Relaxed structures: Im-3m Ta(110) on Pnma LaGaO3(100)

6 cells of Ta(110) on 1 of LaGaO3(100), with [1-1-1] along [001]; the film is strained by −3.4% and −3.7% in the plane and +3.8% along its normal. The learned potential PET-MAD placed the film on the substrate, for up to three pairs of terminations. DFT then relaxed up to 6 Å on each side of the interface, with the rest of the substrate held and the rest of the film rigid, and the same atoms of each slab alone.

The interface (Ga14La14O42Ta30), relaxed in r2SCAN+rVV10:
100
Lattice="5.5103 0 0 0 7.7711 0 0 0 43.2" pbc="T T F"
O 1.032 3.967 6.708
O 1.028 7.688 6.708
La 0.16 1.944 7.555
O 3.164 5.83 7.56
O 2.596 1.939 7.736
Ga 2.615 3.963 7.75
Ga 2.613 7.696 7.749
La 0.061 5.83 7.771
O 4.293 0.219 8.81
O 4.291 3.667 8.806
O 1.589 4.148 9.343
O 1.587 7.505 9.341
La 2.841 1.942 10.264
O 0.347 1.943 10.405
Ga 5.508 3.898 10.424
O 5.153 5.828 10.414
Ga 5.508 7.759 10.424
La 2.749 5.828 10.618
O 4.005 0.286 11.668
O 4.006 3.598 11.668
O 1.233 4.173 11.97
O 1.233 7.484 11.97
La 5.482 1.943 13.074
O 3.137 5.828 13.146
Ga 2.755 0 13.196
O 2.374 1.943 13.246
Ga 2.755 3.886 13.196
La 0.028 5.828 13.318
O 4.277 0.287 14.422
O 4.277 3.599 14.422
O 1.522 4.173 14.715
O 1.522 7.484 14.715
La 2.784 1.943 15.819
Ga 0 0 15.941
Ga 0 3.886 15.941
O 5.129 5.828 15.892
O 0.382 1.943 15.991
La 2.727 5.828 16.063
O 3.988 0.287 17.167
O 3.988 3.599 17.167
O 1.233 4.173 17.461
O 1.233 7.484 17.461
La 5.482 1.943 18.565
O 3.137 5.828 18.637
Ga 2.755 0 18.687
O 2.374 1.943 18.736
Ga 2.755 3.886 18.687
La 0.028 5.828 18.808
O 4.269 3.652 19.898
O 4.22 0.254 19.978
O 1.512 4.166 20.201
O 1.484 7.47 20.154
O 0.39 1.943 21.326
Ga 0.037 0.029 21.419
La 2.803 1.931 21.374
Ga 5.507 3.873 21.408
O 5.223 5.846 21.425
La 2.764 5.814 21.467
O 4.042 3.545 22.636
O 4.117 0.313 22.826
O 1.368 7.686 22.92
O 1.253 4.045 22.998
O 3.18 5.787 23.739
La 0 2.013 23.907
La 5.479 5.918 24.061
Ga 2.759 7.649 24.375
Ga 2.574 4.083 24.466
O 2.61 2.043 24.565
O 0.117 0.324 25.63
O 5.086 3.7 25.618
Ta 2.64 2.008 26.65
Ta 1.672 7.196 26.931
Ta 0.904 4.624 27.036
Ta 3.645 4.604 26.99
Ta 5.409 2.017 27.08
Ta 4.414 7.183 27.07
Ta 3.559 0.741 29.344
Ta 1.761 3.286 29.328
Ta 2.648 5.901 29.349
Ta 0.816 0.695 29.372
Ta 4.5 3.326 29.383
Ta 5.407 5.896 29.42
Ta 2.655 2.012 31.765
Ta 5.41 2.012 31.765
Ta 0.818 4.602 31.765
Ta 3.574 4.602 31.765
Ta 1.737 7.193 31.765
Ta 4.492 7.193 31.765
Ta 0.82 0.719 34.201
Ta 3.575 0.719 34.201
Ta 1.739 3.309 34.201
Ta 4.494 3.309 34.201
Ta 2.657 5.9 34.201
Ta 5.412 5.9 34.201
Ta 2.658 2.016 36.509
Ta 5.413 2.016 36.509
Ta 0.821 4.606 36.509
Ta 3.576 4.606 36.509
Ta 1.74 7.197 36.509
Ta 4.495 7.197 36.509

The strained slab of Im-3m Ta(110) alone (Ta30), relaxed in r2SCAN+rVV10:
30
Lattice="5.5103 0 0 0 7.7711 0 0 0 23.04" pbc="T T F"
Ta 2.681 1.979 6.803
Ta 5.436 1.979 6.803
Ta 0.844 4.57 6.803
Ta 3.599 4.57 6.803
Ta 1.763 7.16 6.803
Ta 4.518 7.16 6.803
Ta 0.844 0.684 9.146
Ta 3.599 0.684 9.146
Ta 1.762 3.275 9.146
Ta 4.517 3.275 9.146
Ta 2.68 5.865 9.146
Ta 5.436 5.865 9.146
Ta 2.68 1.979 11.521
Ta 5.436 1.979 11.521
Ta 0.844 4.57 11.521
Ta 3.599 4.57 11.521
Ta 1.762 7.16 11.521
Ta 4.517 7.16 11.521
Ta 0.845 0.687 13.958
Ta 3.6 0.687 13.958
Ta 1.764 3.277 13.958
Ta 4.519 3.277 13.958
Ta 2.682 5.867 13.958
Ta 5.437 5.867 13.958
Ta 2.683 1.984 16.266
Ta 5.438 1.984 16.266
Ta 0.846 4.574 16.266
Ta 3.602 4.574 16.266
Ta 1.765 7.164 16.266
Ta 4.52 7.164 16.266

The interface (Ga14La14O42Ta30), relaxed in r2SCAN+rVV10:
100
Lattice="5.5103 0 0 0 7.7711 0 0 0 43.2" pbc="T T F"
O 1.026 3.901 6.731
O 4.745 7.749 6.685
O 2.537 1.768 7.638
La 0.128 1.846 7.713
O 2.949 5.832 7.677
Ga 3.117 7.728 7.667
Ga 2.582 3.889 7.75
La 0.034 5.755 7.767
O 4.255 3.638 8.696
O 1.3 7.517 9.067
O 4.018 0.18 9.289
O 1.591 4.049 9.379
La 2.779 1.924 10.373
O 5.134 5.769 10.41
O 0.307 1.94 10.464
Ga 0.008 3.883 10.493
La 2.716 5.895 10.526
Ga 5.49 7.729 10.482
O 3.98 3.593 11.665
O 4.046 0.281 11.813
O 1.233 4.173 11.993
O 1.233 7.484 11.993
La 5.482 1.943 13.097
Ga 2.755 0 13.219
Ga 2.755 3.886 13.219
O 3.137 5.828 13.169
O 2.374 1.943 13.268
La 0.028 5.828 13.341
O 4.277 0.287 14.445
O 4.277 3.599 14.445
O 1.522 4.173 14.738
O 1.522 7.484 14.738
La 2.784 1.943 15.842
O 5.129 5.828 15.915
Ga 0 0 15.964
O 0.382 1.943 16.014
Ga 0 3.886 15.964
La 2.727 5.828 16.086
O 3.988 0.287 17.19
O 3.988 3.599 17.19
O 1.233 4.173 17.483
O 1.233 7.484 17.483
La 5.482 1.943 18.588
Ga 2.755 0 18.71
Ga 2.755 3.886 18.71
O 3.137 5.828 18.66
O 2.374 1.943 18.759
La 0.028 5.828 18.831
O 4.27 3.652 19.919
O 4.22 0.254 20.002
O 1.513 4.166 20.224
O 1.484 7.47 20.177
O 0.391 1.943 21.35
Ga 0.038 0.029 21.442
La 2.803 1.931 21.397
Ga 5.507 3.873 21.431
O 5.223 5.846 21.448
La 2.764 5.814 21.491
O 4.042 3.545 22.655
O 4.117 0.312 22.85
O 1.368 7.687 22.943
O 1.252 4.045 23.023
O 3.179 5.785 23.763
La 5.509 2.015 23.93
La 5.479 5.919 24.085
Ga 2.759 7.649 24.398
Ga 2.57 4.085 24.493
O 2.613 2.046 24.589
O 5.084 3.702 25.641
O 0.117 0.327 25.654
Ta 2.641 2.011 26.674
Ta 3.646 4.607 27.015
Ta 1.673 7.199 26.953
Ta 5.411 2.02 27.104
Ta 0.905 4.626 27.059
Ta 4.415 7.186 27.094
Ta 0.818 0.698 29.396
Ta 3.561 0.744 29.368
Ta 1.763 3.289 29.352
Ta 4.501 3.329 29.407
Ta 2.65 5.904 29.373
Ta 5.408 5.899 29.444
Ta 2.657 2.015 31.788
Ta 5.412 2.015 31.788
Ta 0.82 4.605 31.788
Ta 3.575 4.605 31.788
Ta 1.739 7.195 31.788
Ta 4.494 7.195 31.788
Ta 0.822 0.722 34.225
Ta 3.577 0.722 34.225
Ta 1.741 3.312 34.225
Ta 4.496 3.312 34.225
Ta 2.659 5.902 34.225
Ta 5.414 5.902 34.225
Ta 2.66 2.019 36.533
Ta 5.415 2.019 36.533
Ta 0.823 4.609 36.533
Ta 3.578 4.609 36.533
Ta 1.742 7.2 36.533
Ta 4.497 7.2 36.533
